Relaxed structures from a DFT study of these cases:
- a large monolayer island on the (100) surface of TiN (Fm-3m); unreconstructed
- the step along [010] on the (100) surface of TiN (Fm-3m); unreconstructed, one layer high
- the step along [011] on the (100) surface of TiN (Fm-3m); unreconstructed, one layer high

They can include metastable forms, forms that only their symmetry keeps from distorting, and reference structures, such as a clean host or a free molecule. Many lattices were held, and may come from another functional.

A slab (17 N and 17 Ti atoms), relaxed in PBEsol:
34
Lattice="4.2109 0 0 2.1054 4.7079 0 0 0 27.1" pbc="T T F"
N 2.105 3.85 6.002
Ti 4.211 3.876 6.187
N 2.105 0.906 6.939
Ti 4.211 0.844 7.075
Ti 2.105 2.725 7.798
N 4.211 2.832 7.863
N 2.105 4.684 8.84
Ti 4.211 4.699 8.889
N 2.105 1.881 9.772
Ti 4.211 1.932 9.754
Ti 2.105 3.757 10.719
N 4.211 3.763 10.748
N 4.211 0.948 11.647
Ti 2.105 0.926 11.681
N 2.105 2.824 12.597
Ti 4.211 2.817 12.624
Ti 0 0 13.55
N 2.105 0 13.55
Ti 2.105 1.891 14.476
N 4.211 1.884 14.503
Ti 4.211 3.782 15.419
N 2.105 3.76 15.453
N 2.105 0.945 16.352
Ti 4.211 0.951 16.381
Ti 2.105 2.776 17.346
N 4.211 2.827 17.328
Ti 2.105 0.009 18.211
N 4.211 0.024 18.26
N 2.105 1.876 19.237
Ti 4.211 1.983 19.302
Ti 2.105 3.864 20.025
N 4.211 3.802 20.161
Ti 2.105 0.832 20.913
N 4.211 0.858 21.098

A slab (4 N and 4 Ti atoms), relaxed in PBEsol:
8
Lattice="2.9776 0 0 0 2.9776 0 0 0 18.3" pbc="T T F"
N 1.489 1.489 5.949
Ti 0 0 6.115
N 0 0 8.074
Ti 1.489 1.489 8.136
Ti 0 0 10.164
N 1.489 1.489 10.226
Ti 1.489 1.489 12.185
N 0 0 12.351

A slab (5 N and 5 Ti atoms), relaxed in PBEsol:
10
Lattice="2.9776 0 0 0 2.9776 0 0 0 20.4" pbc="T T F"
N 1.489 1.489 5.93
Ti 0 0 6.104
N 0 0 8.096
Ti 1.489 1.489 8.093
Ti 0 0 10.2
N 1.489 1.489 10.2
N 0 0 12.304
Ti 1.489 1.489 12.307
Ti 0 0 14.296
N 1.489 1.489 14.47

A slab (6 N and 6 Ti atoms), relaxed in PBEsol:
12
Lattice="2.9776 0 0 0 2.9776 0 0 0 22.5" pbc="T T F"
N 1.489 1.489 5.935
Ti 0 0 6.115
N 0 0 8.082
Ti 1.489 1.489 8.118
Ti 0 0 10.168
N 1.489 1.489 10.223
N 0 0 12.277
Ti 1.489 1.489 12.332
Ti 0 0 14.382
N 1.489 1.489 14.418
Ti 1.489 1.489 16.385
N 0 0 16.565

A slab (7 N and 7 Ti atoms), relaxed in PBEsol:
14
Lattice="2.9776 0 0 0 2.9776 0 0 0 24.6" pbc="T T F"
N 1.489 1.489 5.931
Ti 0 0 6.1
N 0 0 8.08
Ti 1.489 1.489 8.106
Ti 0 0 10.186
N 1.489 1.489 10.203
N 0 0 12.3
Ti 1.489 1.489 12.3
Ti 0 0 14.414
N 1.489 1.489 14.397
N 0 0 16.52
Ti 1.489 1.489 16.494
Ti 0 0 18.5
N 1.489 1.489 18.669

A slab (8 N and 8 Ti atoms), relaxed in PBEsol:
16
Lattice="2.9776 0 0 0 2.9776 0 0 0 26.7" pbc="T T F"
N 1.489 1.489 5.923
Ti 0 0 6.097
N 0 0 8.079
Ti 1.489 1.489 8.094
Ti 0 0 10.18
N 1.489 1.489 10.201
N 0 0 12.281
Ti 1.489 1.489 12.316
Ti 0 0 14.384
N 1.489 1.489 14.419
N 0 0 16.499
Ti 1.489 1.489 16.52
Ti 0 0 18.606
N 1.489 1.489 18.621
Ti 1.489 1.489 20.603
N 0 0 20.777

A slab (9 N and 9 Ti atoms), relaxed in PBEsol:
18
Lattice="2.9776 0 0 0 2.9776 0 0 0 28.8" pbc="T T F"
N 1.489 1.489 5.93
Ti 0 0 6.107
N 0 0 8.077
Ti 1.489 1.489 8.113
Ti 0 0 10.167
N 1.489 1.489 10.214
N 0 0 12.282
Ti 1.489 1.489 12.322
Ti 0 0 14.4
N 1.489 1.489 14.4
N 0 0 16.518
Ti 1.489 1.489 16.478
Ti 0 0 18.633
N 1.489 1.489 18.586
N 0 0 20.723
Ti 1.489 1.489 20.687
Ti 0 0 22.693
N 1.489 1.489 22.87

A slab (10 N and 10 Ti atoms), relaxed in PBEsol:
20
Lattice="2.9776 0 0 0 2.9776 0 0 0 30.9" pbc="T T F"
N 1.489 1.489 5.919
Ti 0 0 6.091
N 0 0 8.071
Ti 1.489 1.489 8.094
Ti 0 0 10.174
N 1.489 1.489 10.195
N 0 0 12.283
Ti 1.489 1.489 12.3
Ti 0 0 14.394
N 1.489 1.489 14.401
N 0 0 16.499
Ti 1.489 1.489 16.506
Ti 0 0 18.6
N 1.489 1.489 18.617
N 0 0 20.705
Ti 1.489 1.489 20.726
Ti 0 0 22.806
N 1.489 1.489 22.829
Ti 1.489 1.489 24.809
N 0 0 24.981

A slab (11 N and 11 Ti atoms), relaxed in PBEsol:
22
Lattice="2.9776 0 0 0 2.9776 0 0 0 33.1" pbc="T T F"
N 1.489 1.489 5.968
Ti 0 0 6.143
N 0 0 8.121
Ti 1.489 1.489 8.144
Ti 0 0 10.218
N 1.489 1.489 10.247
N 0 0 12.324
Ti 1.489 1.489 12.359
Ti 0 0 14.431
N 1.489 1.489 14.454
N 0 0 16.55
Ti 1.489 1.489 16.55
N 1.489 1.489 18.646
Ti 0 0 18.669
Ti 1.489 1.489 20.741
N 0 0 20.776
Ti 0 0 22.882
N 1.489 1.489 22.853
N 0 0 24.979
Ti 1.489 1.489 24.956
Ti 0 0 26.957
N 1.489 1.489 27.132

A slab (12 N and 12 Ti atoms), relaxed in PBEsol:
24
Lattice="2.9776 0 0 0 2.9776 0 0 0 35.2" pbc="T T F"
N 1.489 1.489 5.971
Ti 0 0 6.146
N 0 0 8.119
Ti 1.489 1.489 8.151
Ti 0 0 10.214
N 1.489 1.489 10.25
N 0 0 12.326
Ti 1.489 1.489 12.357
Ti 0 0 14.442
N 1.489 1.489 14.444
Ti 1.489 1.489 16.532
N 0 0 16.556
N 1.489 1.489 18.644
Ti 0 0 18.668
N 0 0 20.756
Ti 1.489 1.489 20.758
Ti 0 0 22.843
N 1.489 1.489 22.874
N 0 0 24.95
Ti 1.489 1.489 24.986
Ti 0 0 27.049
N 1.489 1.489 27.081
Ti 1.489 1.489 29.054
N 0 0 29.229

A slab (12 N and 12 Ti atoms), relaxed in PBEsol:
24
Lattice="4.2109 0 0 2.1054 4.7079 0 0 0 22.4" pbc="T T F"
N 3.158 3.851 6.012
Ti 5.264 3.876 6.194
N 3.158 0.908 6.938
Ti 1.053 0.841 7.087
Ti 3.158 2.716 7.819
N 5.264 2.826 7.864
N 3.158 4.686 8.851
Ti 5.264 4.688 8.88
Ti 1.053 1.942 9.756
N 3.158 1.88 9.785
Ti 3.158 3.781 10.727
N 5.264 3.756 10.764
N 1.053 0.952 11.636
Ti 3.158 0.927 11.673
N 3.158 2.828 12.615
Ti 5.264 2.766 12.644
Ti 1.053 0.02 13.52
N 3.158 0.022 13.549
N 1.053 1.882 14.536
Ti 3.158 1.991 14.581
Ti 5.264 3.867 15.313
N 3.158 3.8 15.462
Ti 1.053 0.832 16.206
N 3.158 0.857 16.388

A slab (26 N and 26 Ti atoms), relaxed in PBEsol:
52
Lattice="4.2109 0 0 0 6.658 0 0 0 28.6" pbc="T T F"
N 3.158 1.794 5.944
Ti 1.053 1.852 6.119
N 1.053 3.692 6.612
Ti 3.158 3.652 6.805
N 3.158 5.628 7.275
Ti 1.053 5.549 7.426
Ti 3.158 0.883 7.841
N 1.053 0.984 7.898
N 3.158 2.972 8.642
Ti 1.053 2.973 8.679
N 1.053 4.988 9.313
Ti 3.158 5.004 9.365
N 3.158 0.33 9.949
Ti 1.053 0.357 9.912
Ti 3.158 2.311 10.604
N 1.053 2.314 10.661
Ti 1.053 4.322 11.291
N 3.158 4.312 11.319
N 1.053 6.322 11.945
Ti 3.158 6.31 11.997
N 3.158 1.665 12.617
Ti 1.053 1.647 12.666
N 1.053 3.664 13.29
Ti 3.158 3.66 13.301
Ti 1.053 5.656 13.981
N 3.158 5.66 13.967
N 1.053 0.998 14.633
Ti 3.158 1.002 14.619
Ti 1.053 2.998 15.299
N 3.158 2.994 15.31
Ti 3.158 5.011 15.934
N 1.053 4.993 15.983
Ti 1.053 0.348 16.603
N 3.158 0.336 16.655
N 1.053 2.346 17.281
Ti 3.158 2.336 17.309
N 3.158 4.344 17.939
Ti 1.053 4.347 17.996
N 1.053 6.328 18.651
Ti 3.158 6.301 18.688
Ti 1.053 1.654 19.235
N 3.158 1.67 19.287
Ti 3.158 3.685 19.921
N 1.053 3.686 19.958
N 3.158 5.674 20.702
Ti 1.053 5.775 20.759
Ti 3.158 1.109 21.174
N 1.053 1.03 21.325
Ti 1.053 3.006 21.795
N 3.158 2.966 21.988
Ti 3.158 4.806 22.481
N 1.053 4.864 22.656

A slab (19 N and 19 Ti atoms), relaxed in PBEsol:
38
Lattice="4.2109 0 0 0 6.658 0 0 0 24" pbc="T T F"
N 0 2.136 5.995
Ti 2.105 2.197 6.164
N 2.105 4.036 6.65
Ti 0 3.997 6.847
N 0 5.971 7.313
Ti 2.105 5.887 7.472
Ti 0 1.219 7.893
N 2.105 1.327 7.934
N 0 3.317 8.68
Ti 2.105 3.318 8.72
Ti 0 5.346 9.415
N 2.105 5.329 9.35
Ti 2.105 0.695 9.949
N 0 0.675 9.98
Ti 0 2.65 10.646
N 2.105 2.651 10.699
Ti 2.105 4.668 11.311
N 0 4.648 11.365
Ti 0 0 12
N 2.105 0 12
N 0 2.01 12.635
Ti 2.105 1.99 12.689
N 2.105 4.007 13.301
Ti 0 4.008 13.354
N 0 5.983 14.02
Ti 2.105 5.963 14.051
Ti 0 1.312 14.585
N 2.105 1.329 14.65
N 0 3.341 15.32
Ti 2.105 3.34 15.28
N 2.105 5.331 16.066
Ti 0 5.439 16.107
Ti 2.105 0.771 16.528
N 0 0.687 16.687
Ti 0 2.661 17.153
N 2.105 2.622 17.35
Ti 2.105 4.461 17.836
N 0 4.522 18.005

A slab (43 N and 43 Ti atoms), relaxed in PBEsol:
86
Lattice="4.2109 0 0 0 10.7357 0 0 0 29.3" pbc="T T F"
N 0 10.51 5.93
Ti 2.105 10.586 6.094
N 2.105 1.744 6.369
Ti 0 1.723 6.56
N 0 3.771 6.783
Ti 2.105 3.73 6.969
N 2.105 5.782 7.182
Ti 0 5.748 7.36
N 0 7.792 7.581
Ti 2.105 7.74 7.737
Ti 0 9.787 7.906
N 2.105 9.901 7.948
N 0 1.24 8.455
Ti 2.105 1.242 8.502
Ti 0 3.323 8.933
N 2.105 3.308 8.894
N 0 5.377 9.303
Ti 2.105 5.363 9.335
Ti 0 7.442 9.725
N 2.105 7.433 9.692
Ti 2.105 9.513 10.023
N 0 9.497 10.071
Ti 0 0.816 10.491
N 2.105 0.813 10.542
Ti 2.105 2.887 10.932
N 0 2.879 10.971
Ti 0 4.956 11.347
N 2.105 4.949 11.376
N 0 7.021 11.773
Ti 2.105 7.032 11.76
N 2.105 9.09 12.141
Ti 0 9.079 12.184
N 0 0.412 12.57
Ti 2.105 0.394 12.608
Ti 0 2.469 13.027
N 2.105 2.472 12.987
N 0 4.541 13.408
Ti 2.105 4.538 13.438
Ti 0 6.604 13.829
N 2.105 6.613 13.807
N 0 8.673 14.225
Ti 2.105 8.674 14.247
Ti 0 0 14.65
N 2.105 0 14.65
N 0 2.063 15.075
Ti 2.105 2.062 15.053
Ti 0 4.132 15.471
N 2.105 4.122 15.493
N 0 6.194 15.892
Ti 2.105 6.198 15.862
Ti 0 8.267 16.273
N 2.105 8.264 16.313
N 0 10.324 16.73
Ti 2.105 10.342 16.692
Ti 0 1.657 17.116
N 2.105 1.646 17.159
N 0 3.715 17.527
Ti 2.105 3.704 17.54
N 2.105 5.786 17.924
Ti 0 5.779 17.953
N 0 7.857 18.329
Ti 2.105 7.849 18.368
Ti 0 9.919 18.809
N 2.105 9.922 18.758
N 0 1.239 19.229
Ti 2.105 1.223 19.277
Ti 0 3.294 19.575
N 2.105 3.302 19.608
N 0 5.358 19.997
Ti 2.105 5.373 19.965
Ti 0 7.412 20.367
N 2.105 7.428 20.406
N 0 9.496 20.845
Ti 2.105 9.494 20.798
N 2.105 0.834 21.352
Ti 0 0.949 21.394
Ti 2.105 2.995 21.563
N 0 2.944 21.719
Ti 0 4.987 21.94
N 2.105 4.954 22.118
Ti 2.105 7.005 22.331
N 0 6.965 22.517
Ti 0 9.013 22.74
N 2.105 8.992 22.931
Ti 2.105 0.15 23.206
N 0 0.226 23.37

A slab (31 N and 31 Ti atoms), relaxed in PBEsol:
62
Lattice="4.2109 0 0 0 10.7357 0 0 0 24.4" pbc="T T F"
N 0 1.417 5.967
Ti 2.105 1.5 6.124
N 2.105 3.396 6.388
Ti 0 3.374 6.583
N 0 5.425 6.807
Ti 2.105 5.382 6.995
N 2.105 7.434 7.208
Ti 0 7.398 7.393
N 0 9.442 7.622
Ti 2.105 9.389 7.78
Ti 0 0.701 7.944
N 2.105 0.814 7.975
N 0 2.89 8.481
Ti 2.105 2.892 8.522
N 2.105 4.961 8.91
Ti 0 4.97 8.956
N 0 7.028 9.324
Ti 2.105 7.016 9.371
N 2.105 9.087 9.722
Ti 0 9.09 9.777
N 0 0.412 10.102
Ti 2.105 0.425 10.056
Ti 0 2.468 10.518
N 2.105 2.462 10.566
Ti 2.105 4.537 10.94
N 0 4.534 10.991
Ti 0 6.614 11.362
N 2.105 6.606 11.412
N 0 8.671 11.823
Ti 2.105 8.701 11.775
Ti 0 0 12.2
N 2.105 0 12.2
Ti 2.105 2.035 12.625
N 0 2.065 12.577
Ti 0 4.122 13.038
N 2.105 4.13 12.988
N 0 6.202 13.409
Ti 2.105 6.198 13.46
N 2.105 8.274 13.834
Ti 0 8.267 13.882
N 0 10.324 14.298
Ti 2.105 10.311 14.344
Ti 0 1.646 14.623
N 2.105 1.649 14.678
Ti 2.105 3.72 15.029
N 0 3.708 15.076
Ti 0 5.766 15.444
N 2.105 5.775 15.49
N 0 7.845 15.919
Ti 2.105 7.844 15.878
N 2.105 9.922 16.425
Ti 0 10.035 16.456
Ti 2.105 1.347 16.62
N 0 1.294 16.778
Ti 0 3.338 17.007
N 2.105 3.302 17.192
Ti 2.105 5.354 17.405
N 0 5.311 17.593
Ti 0 7.362 17.817
N 2.105 7.34 18.012
Ti 2.105 9.235 18.276
N 0 9.319 18.433

A slab (51 N and 51 Ti atoms), relaxed in PBEsol:
102
Lattice="4.2109 0 0 2.1054 12.807 0 0 0 29.3" pbc="T T F"
N 2.105 12.303 5.936
Ti 4.211 12.391 6.099
N 2.105 1.487 6.312
Ti 4.211 1.467 6.504
N 4.211 3.532 6.662
Ti 2.105 3.484 6.845
N 2.105 5.556 7.008
Ti 4.211 5.529 7.177
N 4.211 7.591 7.329
Ti 2.105 7.581 7.516
N 2.105 9.627 7.661
Ti 4.211 9.572 7.821
Ti 2.105 11.624 7.927
N 4.211 11.757 7.97
N 4.211 1.043 8.413
Ti 2.105 1.054 8.456
N 2.105 3.126 8.788
Ti 4.211 3.151 8.821
N 4.211 5.201 9.134
Ti 2.105 5.193 9.155
Ti 4.211 7.25 9.487
N 2.105 7.267 9.472
N 4.211 9.34 9.789
Ti 2.105 9.352 9.819
N 2.105 11.416 10.1
Ti 4.211 11.438 10.055
N 2.105 0.678 10.512
Ti 4.211 0.678 10.453
Ti 2.105 2.759 10.836
N 4.211 2.758 10.876
N 2.105 4.838 11.218
Ti 4.211 4.848 11.198
Ti 2.105 6.931 11.538
N 4.211 6.921 11.556
N 2.105 9.004 11.885
Ti 4.211 9.007 11.866
Ti 2.105 11.072 12.227
N 4.211 11.082 12.188
Ti 2.105 0.331 12.597
N 4.211 0.343 12.553
N 2.105 2.417 12.91
Ti 4.211 2.41 12.949
Ti 2.105 4.492 13.296
N 4.211 4.497 13.265
N 2.105 6.579 13.601
Ti 4.211 6.576 13.636
N 4.211 8.661 13.933
Ti 2.105 8.655 13.963
N 2.105 10.734 14.287
Ti 4.211 10.73 14.308
Ti 0 0 14.65
N 2.105 0 14.65
Ti 2.105 2.077 14.992
N 4.211 2.073 15.013
Ti 4.211 4.152 15.337
N 2.105 4.146 15.367
Ti 2.105 6.231 15.664
N 4.211 6.228 15.699
N 2.105 8.309 16.035
Ti 4.211 8.315 16.004
Ti 2.105 10.397 16.351
N 4.211 10.39 16.39
N 2.105 12.464 16.747
Ti 4.211 12.476 16.703
N 2.105 1.725 17.112
Ti 4.211 1.735 17.073
Ti 2.105 3.799 17.434
N 4.211 3.803 17.415
N 2.105 5.886 17.744
Ti 4.211 5.876 17.762
Ti 2.105 7.959 18.102
N 4.211 7.969 18.082
N 2.105 10.049 18.424
Ti 4.211 10.048 18.464
Ti 2.105 12.129 18.847
N 4.211 12.129 18.788
Ti 2.105 1.369 19.245
N 4.211 1.391 19.2
N 2.105 3.467 19.511
Ti 4.211 3.455 19.481
N 4.211 5.54 19.828
Ti 2.105 5.557 19.813
Ti 4.211 7.614 20.145
N 2.105 7.606 20.166
Ti 2.105 9.656 20.479
N 4.211 9.681 20.512
Ti 4.211 11.753 20.844
N 2.105 11.764 20.887
N 2.105 1.05 21.33
Ti 4.211 1.183 21.373
Ti 2.105 3.235 21.479
N 4.211 3.18 21.639
Ti 4.211 5.226 21.784
N 2.105 5.216 21.971
Ti 2.105 7.278 22.123
N 4.211 7.251 22.292
Ti 4.211 9.323 22.455
N 2.105 9.275 22.638
Ti 2.105 11.34 22.796
N 4.211 11.32 22.988
Ti 2.105 0.416 23.201
N 4.211 0.504 23.364

A slab (37 N and 37 Ti atoms), relaxed in PBEsol:
74
Lattice="4.2109 0 0 2.1054 12.807 0 0 0 24.5" pbc="T T F"
N 4.211 1.219 5.973
Ti 2.105 1.312 6.13
N 2.105 3.216 6.331
Ti 4.211 3.198 6.525
N 4.211 5.265 6.677
Ti 2.105 5.213 6.863
N 2.105 7.293 7.03
Ti 4.211 7.262 7.202
N 4.211 9.326 7.357
Ti 2.105 9.313 7.551
N 2.105 11.36 7.704
Ti 4.211 11.301 7.865
Ti 4.211 0.548 7.965
N 2.105 0.681 7.999
N 4.211 2.773 8.435
Ti 2.105 2.785 8.477
N 2.105 4.858 8.797
Ti 4.211 4.879 8.841
N 4.211 6.935 9.145
Ti 2.105 6.92 9.182
N 2.105 9 9.492
Ti 4.211 8.982 9.527
N 4.211 11.072 9.821
Ti 2.105 11.086 9.875
N 4.211 0.339 10.133
Ti 2.105 0.361 10.089
N 2.105 2.407 10.537
Ti 4.211 2.404 10.478
Ti 2.105 4.488 10.835
N 4.211 4.49 10.89
N 2.105 6.57 11.241
Ti 4.211 6.585 11.195
Ti 2.105 8.673 11.547
N 4.211 8.656 11.596
N 2.105 10.737 11.94
Ti 4.211 10.748 11.881
Ti 0 0 12.25
N 2.105 0 12.25
Ti 2.105 2.059 12.619
N 4.211 2.07 12.56
N 2.105 4.15 12.904
Ti 4.211 4.134 12.953
Ti 2.105 6.221 13.305
N 4.211 6.237 13.259
N 2.105 8.316 13.61
Ti 4.211 8.319 13.665
Ti 2.105 10.403 14.022
N 4.211 10.4 13.963
Ti 4.211 12.446 14.411
N 2.105 12.467 14.367
Ti 4.211 1.721 14.625
N 2.105 1.735 14.679
Ti 2.105 3.825 14.973
N 4.211 3.807 15.008
Ti 4.211 5.887 15.318
N 2.105 5.872 15.355
Ti 2.105 7.928 15.659
N 4.211 7.949 15.703
Ti 4.211 10.022 16.023
N 2.105 10.034 16.065
N 4.211 12.126 16.501
Ti 2.105 12.259 16.535
Ti 2.105 1.506 16.635
N 4.211 1.447 16.796
Ti 4.211 3.494 16.949
N 2.105 3.481 17.143
Ti 2.105 5.545 17.298
N 4.211 5.514 17.47
Ti 4.211 7.594 17.637
N 2.105 7.542 17.823
Ti 2.105 9.609 17.975
N 4.211 9.591 18.169
Ti 4.211 11.495 18.37
N 2.105 11.588 18.527

A slab (12 N and 13 Ti atoms), relaxed in PBEsol:
25
Lattice="2.9776 0 0 1.4888 4.9377 0 0 0 27.2" pbc="T T F"
Ti 2.978 3.674 6.17
N 1.489 4.937 6.536
Ti 1.489 1.26 7.285
N 2.978 2.683 7.859
Ti 1.489 4.027 8.539
N 1.489 0.452 9.156
Ti 2.978 1.819 9.757
N 1.489 3.133 10.435
Ti 2.978 4.485 11.06
N 2.978 0.905 11.684
Ti 1.489 2.232 12.353
N 2.978 3.596 12.952
Ti 0 0 13.6
N 1.489 1.342 14.248
Ti 2.978 2.706 14.847
N 1.489 4.032 15.516
Ti 1.489 0.453 16.14
N 2.978 1.805 16.765
Ti 1.489 3.119 17.443
N 2.978 4.486 18.044
Ti 2.978 0.911 18.661
N 1.489 2.255 19.341
Ti 2.978 3.677 19.915
N 0 0.001 20.664
Ti 1.489 1.264 21.03

A slab (9 N and 10 Ti atoms), relaxed in PBEsol:
19
Lattice="2.9776 0 0 1.4888 4.9377 0 0 0 23.4" pbc="T T F"
Ti 1.489 2.775 6.191
N 2.978 4.037 6.547
Ti 2.978 0.35 7.311
N 1.489 1.784 7.863
Ti 2.978 3.122 8.567
N 1.489 4.492 9.162
Ti 1.489 0.917 9.77
N 2.978 2.228 10.458
Ti 1.489 3.599 11.034
N 1.489 0 11.7
Ti 2.978 1.339 12.366
N 1.489 2.71 12.942
Ti 2.978 4.021 13.63
N 2.978 0.446 14.238
Ti 1.489 1.816 14.833
N 2.978 3.154 15.537
Ti 1.489 4.588 16.089
N 1.489 0.9 16.853
Ti 2.978 2.163 17.209

A slab (13 N and 12 Ti atoms), relaxed in PBEsol:
25
Lattice="2.9776 0 0 1.4888 4.9377 0 0 0 27.2" pbc="T T F"
N 1.489 3.788 6.174
Ti 2.978 4.863 6.721
N 2.978 1.359 7.287
Ti 1.489 2.664 7.742
N 2.978 4.036 8.509
Ti 2.978 0.471 9.23
N 1.489 1.812 9.776
Ti 2.978 3.13 10.406
N 1.489 4.485 11.074
Ti 1.489 0.903 11.706
N 2.978 2.245 12.334
Ti 1.489 3.598 12.944
N 1.489 0 13.6
Ti 2.978 1.34 14.256
N 1.489 2.692 14.866
Ti 2.978 4.035 15.494
N 2.978 0.452 16.126
Ti 1.489 1.808 16.794
N 2.978 3.126 17.424
Ti 1.489 4.467 17.97
N 1.489 0.901 18.691
Ti 2.978 2.274 19.458
N 1.489 3.578 19.913
Ti 1.489 0.075 20.479
N 2.978 1.149 21.026

A slab (10 N and 9 Ti atoms), relaxed in PBEsol:
19
Lattice="2.9776 0 0 1.4888 4.9377 0 0 0 23.4" pbc="T T F"
N 2.978 2.906 6.176
Ti 1.489 3.975 6.726
N 1.489 0.476 7.289
Ti 2.978 1.777 7.743
N 1.489 3.147 8.519
Ti 2.978 4.529 9.231
N 2.978 0.921 9.775
Ti 1.489 2.225 10.416
N 2.978 3.583 11.079
Ti 0 0 11.7
N 1.489 1.355 12.321
Ti 2.978 2.713 12.984
N 1.489 4.017 13.625
Ti 1.489 0.409 14.169
N 2.978 1.79 14.881
Ti 1.489 3.161 15.657
N 2.978 4.462 16.111
Ti 2.978 0.963 16.674
N 1.489 2.031 17.224

A slab (21 N and 22 Ti atoms), relaxed in PBEsol:
43
Lattice="2.9776 0 0 1.4888 7.7359 0 0 0 29" pbc="T T F"
Ti 2.978 1.018 6.171
N 1.489 2.318 6.337
Ti 2.978 3.71 6.944
N 1.489 5.142 7.143
Ti 2.978 6.468 7.621
N 2.978 0.265 7.971
Ti 1.489 1.696 8.459
N 2.978 3.148 8.841
Ti 1.489 4.58 9.271
N 2.978 6.015 9.615
Ti 1.489 7.455 9.985
N 1.489 1.133 10.467
Ti 2.978 2.584 10.833
N 1.489 4.003 11.276
Ti 2.978 5.445 11.668
N 1.489 6.877 12.052
Ti 1.489 0.556 12.501
N 2.978 2.004 12.863
Ti 1.489 3.43 13.302
N 2.978 4.874 13.678
Ti 1.489 6.302 14.104
N 1.489 0 14.5
Ti 2.978 1.434 14.896
N 1.489 2.861 15.322
Ti 2.978 4.306 15.698
N 1.489 5.732 16.137
Ti 2.978 7.18 16.499
N 2.978 0.859 16.948
Ti 1.489 2.291 17.332
N 2.978 3.733 17.724
Ti 1.489 5.152 18.167
N 2.978 6.603 18.533
Ti 2.978 0.281 19.015
N 1.489 1.721 19.385
Ti 2.978 3.155 19.729
N 1.489 4.588 20.159
Ti 2.978 6.039 20.541
N 1.489 7.471 21.029
Ti 1.489 1.268 21.379
N 2.978 2.593 21.857
Ti 1.489 4.026 22.056
N 2.978 5.418 22.663
Ti 1.489 6.718 22.829

A slab (15 N and 16 Ti atoms), relaxed in PBEsol:
31
Lattice="2.9776 0 0 1.4888 7.7359 0 0 0 24.2" pbc="T T F"
Ti 1.489 1.88 6.204
N 2.978 3.176 6.372
Ti 1.489 4.568 6.983
N 2.978 6.001 7.174
Ti 1.489 7.322 7.669
N 1.489 1.121 7.999
Ti 2.978 2.548 8.499
N 1.489 4.006 8.87
Ti 2.978 5.437 9.31
N 1.489 6.873 9.647
Ti 1.489 0.575 10.023
N 2.978 1.989 10.504
Ti 1.489 3.445 10.861
N 2.978 4.865 11.318
Ti 1.489 6.316 11.677
N 1.489 0 12.1
Ti 2.978 1.42 12.523
N 1.489 2.871 12.882
Ti 2.978 4.29 13.339
N 1.489 5.747 13.696
Ti 2.978 7.161 14.177
N 2.978 0.863 14.553
Ti 1.489 2.299 14.89
N 2.978 3.73 15.33
Ti 1.489 5.188 15.701
N 2.978 6.615 16.201
Ti 2.978 0.414 16.531
N 1.489 1.735 17.026
Ti 2.978 3.167 17.217
N 1.489 4.56 17.828
Ti 2.978 5.856 17.996

A slab (22 N and 21 Ti atoms), relaxed in PBEsol:
43
Lattice="2.9776 0 0 1.4888 7.7359 0 0 0 29" pbc="T T F"
N 1.489 1.1 6.126
Ti 2.978 2.282 6.5
N 1.489 3.79 6.789
Ti 2.978 5.117 7.336
N 1.489 6.544 7.589
Ti 1.489 0.223 7.822
N 2.978 1.702 8.39
Ti 1.489 3.15 8.862
N 2.978 4.586 9.233
Ti 1.489 6.02 9.672
N 2.978 7.446 10.014
Ti 2.978 1.126 10.416
N 1.489 2.553 10.862
Ti 2.978 4.001 11.229
N 1.489 5.437 11.675
Ti 2.978 6.869 12.09
N 2.978 0.569 12.456
Ti 1.489 1.993 12.884
N 2.978 3.436 13.274
Ti 1.489 4.868 13.688
N 2.978 6.301 14.1
Ti 0 0 14.5
N 1.489 1.435 14.9
Ti 2.978 2.868 15.312
N 1.489 4.3 15.726
Ti 2.978 5.743 16.116
N 1.489 7.167 16.544
Ti 1.489 0.867 16.91
N 2.978 2.299 17.325
Ti 1.489 3.735 17.771
N 2.978 5.183 18.138
Ti 1.489 6.61 18.584
N 1.489 0.29 18.986
Ti 2.978 1.716 19.328
N 1.489 3.15 19.767
Ti 2.978 4.586 20.138
N 1.489 6.034 20.61
Ti 2.978 7.513 21.178
N 2.978 1.192 21.411
Ti 1.489 2.619 21.664
N 2.978 3.946 22.211
Ti 1.489 5.454 22.5
N 2.978 6.636 22.874

A slab (16 N and 15 Ti atoms), relaxed in PBEsol:
31
Lattice="2.9776 0 0 1.4888 7.7359 0 0 0 24.2" pbc="T T F"
N 2.978 1.974 6.167
Ti 1.489 3.162 6.538
N 2.978 4.665 6.821
Ti 1.489 5.99 7.376
N 2.978 7.421 7.627
Ti 2.978 1.097 7.855
N 1.489 2.578 8.427
Ti 2.978 4.028 8.892
N 1.489 5.459 9.27
Ti 2.978 6.889 9.711
N 2.978 0.585 10.042
Ti 1.489 2 10.452
N 2.978 3.425 10.902
Ti 1.489 4.877 11.258
N 2.978 6.304 11.726
Ti 0 0 12.1
N 1.489 1.432 12.474
Ti 2.978 2.859 12.942
N 1.489 4.311 13.298
Ti 2.978 5.736 13.748
N 1.489 7.151 14.158
Ti 1.489 0.847 14.489
N 2.978 2.277 14.93
Ti 1.489 3.708 15.308
N 2.978 5.157 15.773
Ti 1.489 6.639 16.345
N 1.489 0.315 16.573
Ti 2.978 1.746 16.824
N 1.489 3.071 17.379
Ti 2.978 4.574 17.662
N 1.489 5.762 18.033
